Relaxed point defects in Cd8Te7Se (F-43m)

Each is one defect in a periodic cell, named by the atoms that it adds and removes. Nearby atoms may have rearranged, and its site needn't be the most stable one. Unless it was free, the lattice is the bulk crystal's, which may come from another functional.

As in place of one Cd atom (AsCd31Se4Te28, charge +3), relaxed in r2SCAN+rVV10:
64
Lattice="0 12.9314 0 -12.9314 0 0 0 0 12.9314" pbc="T T T"
Te -9.786 3.148 0.022
Te -3.262 3.235 0.025
Te -6.477 6.456 0.019
Te -9.698 9.671 0.025
Te -3.203 9.73 0.003
Te -12.833 0.1 0.103
Cd -1.607 4.98 1.443
Cd -7.954 11.329 1.443
As -11.295 1.639 1.618
Cd -4.914 1.553 1.552
Cd -11.381 8.019 1.552
Cd -4.83 8.104 1.643
Cd -8.077 4.856 1.673
Cd -1.641 11.292 1.721
Te -9.804 0.04 3.139
Te -12.895 3.129 3.139
Te -3.263 0.018 3.239
Te -6.45 3.217 3.218
Te -3.211 6.426 3.241
Te -9.716 6.484 3.218
Te -12.916 9.669 3.24
Te -6.508 9.724 3.24
Cd -8.065 1.675 4.866
Cd -11.261 4.872 4.864
Cd -4.924 4.917 4.905
Cd -8.017 8.011 4.905
Cd -1.638 8.091 4.865
Cd -4.845 11.298 4.863
Cd -1.599 1.455 4.965
Cd -11.479 11.334 4.965
Te -3.222 3.232 6.428
Te -9.701 9.712 6.429
Te -9.715 3.222 6.484
Te -0.009 6.445 6.461
Se -6.476 6.458 6.454
Te -3.244 9.693 6.497
Te -6.489 12.927 6.46
Se -0.014 12.92 6.5
Cd -11.38 1.554 8.004
Cd -8.018 4.916 7.997
Cd -4.925 8.011 8.007
Cd -1.575 11.359 8.036
Cd -4.834 1.607 8.092
Cd -1.647 4.859 8.088
Cd -11.326 8.098 8.092
Cd -8.074 11.288 8.087
Te -9.698 0.025 9.669
Te -12.909 3.236 9.669
Te -6.492 3.248 9.708
Te -9.685 6.442 9.71
Te -3.245 6.49 9.701
Te -6.445 9.69 9.702
Te -0.011 9.731 9.74
Te -3.202 12.922 9.74
Cd -7.95 1.457 11.309
Cd -1.649 1.732 11.278
Cd -4.847 4.867 11.304
Cd -11.478 4.983 11.31
Cd -8.066 8.086 11.305
Cd -11.2 11.284 11.278
Cd -1.574 8.037 11.358
Cd -4.897 11.36 11.36
Se -6.439 0 12.922
Se -0.003 6.495 12.922

As in place of one Cd atom (AsCd31Se4Te28, charge +2, atomic moments summing to 0.6 μB), relaxed in r2SCAN+rVV10:
64
Lattice="0 12.9314 0 -12.9314 0 0 0 0 12.9314" pbc="T T T"
Te -12.881 0.052 0.033
Te -9.771 3.163 0.032
Te -3.255 3.233 0.02
Te -6.485 6.447 0.013
Te -9.699 9.678 0.021
Cd -1.593 4.957 1.477
Cd -7.976 11.342 1.476
As -11.316 1.617 1.622
Cd -4.911 1.556 1.556
Cd -11.379 8.022 1.554
Cd -4.84 8.091 1.633
Cd -8.081 4.853 1.668
Cd -1.632 11.302 1.674
Te -9.736 0.016 3.186
Te -3.248 0.019 3.233
Te -12.917 3.199 3.186
Te -6.447 3.224 3.226
Te -3.22 6.433 3.24
Te -9.709 6.49 3.225
Te -12.916 9.686 3.233
Te -6.498 9.714 3.238
Cd -1.632 8.094 4.849
Cd -4.841 11.304 4.849
Cd -1.579 1.498 4.938
Cd -8.065 1.669 4.865
Cd -11.264 4.872 4.863
Cd -4.917 4.92 4.915
Cd -8.013 8.019 4.914
Cd -11.441 11.357 4.939
Te -3.227 3.228 6.438
Te -9.707 9.71 6.437
Te -9.708 3.228 6.485
Se -6.475 6.46 6.466
Te -0.008 6.453 6.453
Te -3.243 9.693 6.484
Te -6.48 12.928 6.454
Se -0.008 12.929 6.482
Cd -11.376 1.558 8.005
Cd -8.018 4.917 8.016
Cd -4.917 8.017 8.012
Cd -1.569 11.366 8.017
Cd -4.842 1.614 8.092
Cd -1.636 4.858 8.08
Cd -11.319 8.092 8.091
Cd -8.076 11.299 8.079
Te -9.699 0.02 9.675
Te -12.913 3.235 9.675
Te -6.497 3.234 9.717
Te -9.7 6.437 9.717
Te -3.244 6.481 9.698
Te -6.454 9.691 9.697
Te -0.017 9.72 9.72
Te -3.214 12.915 9.722
Cd -7.982 1.479 11.341
Cd -1.649 1.699 11.278
Cd -4.85 4.859 11.303
Cd -11.455 4.952 11.341
Cd -8.073 8.083 11.303
Cd -11.233 11.284 11.279
Cd -1.571 8.029 11.36
Cd -4.906 11.362 11.362
Se -0.006 6.487 12.929
Te -3.217 9.716 12.927
Se -6.447 12.929 12.93

As in place of one Cd atom (AsCd63Se8Te56, charge +1), relaxed in r2SCAN+rVV10:
128
Lattice="-12.9314 0 12.9314 0 12.9314 12.9314 -12.9314 12.9314 0" pbc="T T T"
Te -3.245 3.247 0.014
Te -6.466 6.467 0.003
Te -9.683 9.674 0.009
Te -3.249 0.029 3.223
Te -6.452 3.24 3.236
Te -9.692 6.479 3.234
Te -3.239 6.458 3.239
Te -12.907 9.681 3.224
Te -6.487 9.709 3.232
Te -0.043 3.238 3.26
Cd -4.923 4.914 4.916
Cd -8.021 8.013 4.913
Cd -11.425 11.355 4.936
Cd -14.525 14.448 4.953
Te -9.7 9.709 6.442
Te -6.457 0.006 6.456
Te -9.693 3.241 6.477
Te -3.239 3.247 6.455
Te -12.927 6.474 6.457
Se -6.47 6.472 6.469
Te -0.018 6.472 6.468
Te -16.157 9.708 6.468
Te -3.237 9.7 6.488
Se -12.927 12.945 6.477
Te -6.476 12.92 6.456
Te -9.696 16.172 6.489
Cd -8.022 4.909 8.019
Cd -4.913 8.016 8.024
Cd -14.487 11.371 8.017
Cd -11.371 14.488 8.042
Cd -11.308 8.08 8.09
Cd -8.091 11.299 8.102
Cd -17.782 14.556 8.09
Cd -14.56 17.771 8.104
Te -6.482 3.237 9.7
Te -9.703 6.448 9.706
Te -16.165 6.491 9.688
Te -3.246 6.477 9.706
Te -19.371 9.701 9.688
Te -12.94 9.706 9.689
Te -6.457 9.689 9.706
Te -0.023 9.701 9.701
Te -16.156 12.927 9.685
Te -3.229 12.915 9.706
Te -9.692 12.95 9.702
Te -12.912 16.173 9.701
Cd -8.102 8.086 11.324
Cd -11.314 11.312 11.307
Cd -20.907 14.416 11.337
Cd -14.547 14.547 11.305
Cd -17.773 17.759 11.325
Cd -11.427 4.93 11.361
Cd -14.493 8.035 11.357
Cd -17.815 11.365 11.351
Cd -4.926 11.373 11.377
Cd -8.017 14.496 11.373
Cd -11.366 17.846 11.372
Cd -14.49 20.934 11.376
Te -9.675 3.217 12.88
Se -12.936 6.486 12.932
Te -6.477 6.456 12.933
Te -16.162 9.701 12.915
Te -9.703 9.713 12.947
Te -3.229 9.704 12.909
Se -19.363 12.931 12.926
Te -12.927 12.939 12.929
Se -6.47 12.94 12.922
Te -16.149 16.164 12.946
Te -9.699 16.169 12.911
Se -12.928 19.397 12.922
Te -25.824 12.934 12.953
Cd -20.913 11.35 14.43
Cd -14.51 4.941 14.46
Cd -11.382 8.044 14.49
Cd -17.776 8.089 14.546
Cd -14.548 11.31 14.54
Cd -8.017 11.382 14.485
Cd -17.81 14.482 14.49
Cd -4.939 14.493 14.477
As -24.248 14.575 14.546
Cd -14.476 17.843 14.487
Cd -8.089 17.767 14.549
Cd -11.369 20.917 14.479
Cd -17.783 21.011 14.544
Cd -11.306 14.553 14.557
Cd -21.014 17.776 14.588
Cd -14.58 24.211 14.595
Te -22.662 12.93 16.121
Te -9.705 6.492 16.16
Te -12.921 9.712 16.167
Te -6.477 9.704 16.153
Te -16.151 12.942 16.165
Te -9.698 12.915 16.163
Te -19.368 16.16 16.162
Te -12.948 16.166 16.164
Te -16.164 19.389 16.151
Cd -14.557 8.099 17.771
Cd -17.763 11.305 17.77
Cd -11.372 11.376 17.847
Cd -14.486 14.49 17.845
Cd -8.09 14.547 17.771
Cd -21.007 14.578 17.789
Cd -24.221 17.803 17.804
Cd -11.312 17.77 17.772
Cd -17.833 17.856 17.841
Cd -20.939 20.96 17.837
Cd -14.559 21.014 17.772
Cd -17.775 24.235 17.769
Te -9.698 9.695 19.375
Se -12.933 12.936 19.392
Te -16.171 16.167 19.377
Se -19.386 19.414 19.384
Cd -14.483 11.379 20.943
Cd -11.377 14.485 20.925
Cd -20.931 17.857 20.943
Cd -17.831 20.96 20.939
Cd -17.776 14.548 21.013
Cd -14.564 17.791 20.999
Cd -24.241 21.018 21.015
Cd -20.995 24.224 20.992
Te -9.694 12.939 22.598
Te -19.408 16.171 22.617
Te -12.922 16.167 22.608
Te -22.623 19.385 22.615
Cd -14.568 14.588 24.229
Cd -17.782 17.788 24.225
Cd -20.997 21.002 24.219
Cd -24.186 24.201 24.205

As in place of one Cd atom (AsCd31Se4Te28, charge +2, atomic moments summing to 0.6 μB), relaxed in HSE06:
64
Lattice="0 12.9314 0 -12.9314 0 0 0 0 12.9314" pbc="T T T"
Te -12.864 0.069 0.045
Te -9.789 3.145 0.047
Te -3.251 3.233 0.021
Te -6.486 6.447 0.013
Te -9.7 9.681 0.02
Cd -1.595 4.956 1.478
Cd -7.977 11.339 1.478
As -11.318 1.615 1.631
Cd -4.907 1.556 1.556
Cd -11.379 8.028 1.555
Cd -4.841 8.092 1.63
Cd -8.08 4.854 1.673
Cd -1.634 11.301 1.676
Te -9.75 0.03 3.169
Te -3.245 0.018 3.233
Te -12.903 3.184 3.168
Te -6.444 3.224 3.226
Te -3.22 6.434 3.236
Te -9.709 6.492 3.225
Te -12.917 9.688 3.233
Te -6.498 9.715 3.235
Cd -4.842 11.305 4.85
Cd -1.581 1.496 4.935
Cd -8.065 1.673 4.864
Cd -11.261 4.872 4.863
Cd -4.911 4.915 4.912
Cd -8.017 8.025 4.911
Cd -1.631 8.093 4.85
Cd -11.44 11.353 4.936
Te -3.223 3.225 6.436
Te -9.709 9.711 6.436
Te -9.709 3.228 6.488
Se -6.476 6.458 6.463
Te -0.006 6.452 6.452
Te -3.24 9.695 6.485
Te -6.484 12.93 6.451
Se -0.007 12.928 6.48
Cd -11.376 1.558 8.011
Cd -8.02 4.913 8.022
Cd -4.915 8.02 8.016
Cd -1.57 11.364 8.025
Cd -4.843 1.614 8.089
Cd -1.637 4.856 8.081
Cd -11.319 8.091 8.088
Cd -8.078 11.298 8.08
Te -9.7 0.021 9.679
Te -12.913 3.234 9.679
Te -6.497 3.23 9.718
Te -9.703 6.437 9.718
Te -3.241 6.482 9.7
Te -6.453 9.693 9.7
Te -0.016 9.717 9.718
Te -3.216 12.918 9.719
Cd -7.982 1.479 11.339
Cd -1.651 1.699 11.275
Cd -4.85 4.859 11.303
Cd -11.455 4.952 11.338
Cd -8.074 8.083 11.303
Cd -11.233 11.282 11.275
Cd -1.573 8.037 11.358
Cd -4.898 11.36 11.359
Se -0.007 6.487 12.929
Te -3.216 9.718 12.928
Se -6.447 12.927 12.93

As in place of one Cd atom (AsCd31Se4Te28, charge +1), relaxed in HSE06:
64
Lattice="0 12.9314 0 -12.9314 0 0 0 0 12.9314" pbc="T T T"
Se -6.437 0 0.009
Te -3.229 3.248 0.026
Te -6.492 6.438 0.028
Se -0.001 6.494 0.011
Te -9.684 9.701 0.027
Te -3.226 9.707 0.012
Te -9.791 3.142 0.075
Cd -1.582 4.965 1.528
Cd -7.967 11.352 1.526
Cd -4.887 1.565 1.563
Cd -11.367 8.043 1.563
Cd -4.85 8.082 1.634
Cd -1.602 11.33 1.623
As -11.345 1.587 1.66
Cd -8.099 4.833 1.676
Te -9.65 0.015 3.215
Te -3.204 0.032 3.231
Te -6.428 3.238 3.24
Te -12.917 3.281 3.215
Te -9.695 6.503 3.24
Te -12.9 9.727 3.231
Te -3.22 6.468 3.255
Te -6.465 9.713 3.254
Cd -1.605 8.124 4.846
Cd -4.808 11.327 4.845
Cd -1.545 1.57 4.914
Cd -8.043 1.665 4.877
Cd -11.268 4.889 4.878
Cd -4.897 4.93 4.926
Cd -8.003 8.034 4.924
Cd -11.362 11.387 4.912
Se -12.915 0.016 6.457
Te -9.691 3.241 6.491
Te -3.228 3.236 6.459
Se -6.468 6.465 6.486
Te -0.003 6.478 6.468
Te -9.696 9.705 6.458
Te -3.224 9.708 6.493
Te -6.453 12.93 6.467
Cd -11.366 1.565 8.015
Cd -8.018 4.915 8.044
Cd -4.901 8.031 8.028
Cd -1.539 11.392 8.013
Cd -4.849 1.631 8.101
Cd -1.629 4.869 8.087
Cd -11.301 8.084 8.101
Cd -8.063 11.302 8.086
Te -9.69 0.019 9.684
Te -12.912 3.242 9.684
Te -6.501 3.225 9.738
Te -9.707 6.431 9.738
Te -3.241 6.484 9.716
Te -6.449 9.691 9.716
Te -0.014 9.709 9.702
Te -3.223 12.918 9.701
Cd -1.648 1.675 11.276
Cd -4.851 4.856 11.32
Cd -8.075 8.08 11.32
Cd -11.255 11.281 11.276
Cd -8.011 1.499 11.382
Cd -11.434 4.922 11.382
Cd -1.565 8.045 11.371
Cd -4.886 11.366 11.37
Te -12.898 0.032 12.888

As in place of one Cd atom (AsCd31Se4Te28, atomic moments summing to 0.5 μB), relaxed in HSE06:
64
Lattice="0 12.9314 0 -12.9314 0 0 0 0 12.9314" pbc="T T T"
Te -3.215 3.259 0.014
Te -6.489 6.444 0.007
Te -9.674 9.719 0.015
Te -9.876 3.056 0.185
Cd -8.155 4.777 1.549
Cd -1.554 4.99 1.504
Cd -7.944 11.381 1.505
Cd -4.886 1.572 1.557
Cd -11.361 8.045 1.557
Cd -4.869 8.065 1.633
Cd -1.632 11.3 1.582
As -11.738 1.197 2.045
Te -3.192 0.038 3.216
Te -6.422 3.278 3.207
Te -9.656 6.509 3.206
Te -3.212 6.478 3.245
Te -12.893 9.74 3.216
Te -6.456 9.721 3.245
Te -0.051 3.338 3.276
Te -9.595 12.885 3.276
Cd -8.021 1.696 4.849
Cd -11.239 4.909 4.847
Cd -1.592 8.136 4.828
Cd -4.796 11.34 4.827
Cd -1.563 1.603 4.922
Cd -4.887 4.932 4.913
Cd -8.002 8.044 4.913
Cd -11.329 11.373 4.92
Se -12.91 0.023 6.44
Te -6.443 0.01 6.449
Te -12.922 6.489 6.449
Te -3.255 3.241 6.486
Te -9.68 3.253 6.481
Se -6.455 6.478 6.476
Te -9.693 9.678 6.485
Te -3.214 9.717 6.481
Cd -11.365 1.568 8.01
Cd -8.004 4.928 8.04
Cd -4.892 8.041 8.022
Cd -1.526 11.405 7.998
Cd -4.866 1.623 8.12
Cd -1.605 4.868 8.071
Cd -11.309 8.066 8.12
Cd -8.065 11.327 8.071
Te -9.656 0.058 9.68
Te -6.5 3.236 9.736
Te -12.875 3.277 9.68
Te -9.696 6.432 9.737
Te -3.219 6.493 9.697
Te -6.44 9.714 9.698
Te -0.003 9.724 9.693
Te -3.208 12.929 9.693
Cd -1.62 1.705 11.251
Cd -4.837 4.867 11.303
Cd -8.067 8.097 11.304
Cd -11.229 11.316 11.253
Cd -1.539 8.046 11.365
Cd -4.887 11.393 11.365
Cd -8.094 1.649 11.463
Cd -11.283 4.838 11.463
Te -0.037 12.898 12.838
Se -6.438 0.037 12.91
Se -12.896 6.494 12.91
Te -3.261 9.672 12.917

As in place of one Cd atom (AsCd31Se4Te28, charge +3), relaxed in HSE06:
64
Lattice="0 12.9314 0 -12.9314 0 0 0 0 12.9314" pbc="T T T"
Te -3.258 3.235 0.025
Te -6.484 6.449 0.015
Te -9.699 9.676 0.025
Te -3.201 9.732 0.004
Te -12.811 0.122 0.131
Te -9.811 3.123 0.062
Cd -1.609 4.977 1.442
Cd -7.958 11.327 1.442
As -11.301 1.634 1.613
Cd -4.908 1.556 1.555
Cd -11.378 8.025 1.555
Cd -4.835 8.099 1.638
Cd -8.071 4.862 1.683
Cd -1.646 11.287 1.728
Te -9.838 0.083 3.114
Te -12.852 3.098 3.113
Te -3.261 0.018 3.241
Te -6.451 3.215 3.217
Te -3.208 6.425 3.239
Te -9.718 6.483 3.216
Te -12.916 9.67 3.241
Te -6.508 9.726 3.238
Cd -8.063 1.686 4.869
Cd -11.249 4.874 4.867
Cd -4.919 4.912 4.902
Cd -8.022 8.015 4.901
Cd -1.637 8.087 4.867
Cd -4.848 11.299 4.865
Cd -1.602 1.449 4.964
Cd -11.485 11.331 4.964
Te -3.214 3.23 6.424
Te -9.704 9.718 6.425
Te -9.717 3.219 6.484
Te -0.006 6.438 6.451
Se -6.477 6.458 6.452
Te -3.242 9.694 6.493
Te -6.497 12.93 6.451
Se -0.012 12.921 6.501
Cd -11.377 1.557 8.011
Cd -8.022 4.913 8.002
Cd -4.921 8.015 8.011
Cd -1.579 11.354 8.042
Cd -4.839 1.61 8.086
Cd -1.645 4.859 8.088
Cd -11.324 8.094 8.086
Cd -8.075 11.289 8.087
Te -9.698 0.026 9.674
Te -12.908 3.236 9.674
Te -6.495 3.245 9.712
Te -9.689 6.438 9.713
Te -3.243 6.487 9.701
Te -6.447 9.692 9.702
Te -0.005 9.73 9.736
Te -3.203 12.928 9.736
Cd -7.95 1.454 11.308
Cd -1.652 1.735 11.276
Cd -4.848 4.867 11.304
Cd -11.48 4.983 11.309
Cd -8.067 8.086 11.304
Cd -11.198 11.281 11.275
Cd -1.577 8.042 11.354
Cd -4.891 11.357 11.355
Se -6.439 0 12.925
Se -0.003 6.495 12.925
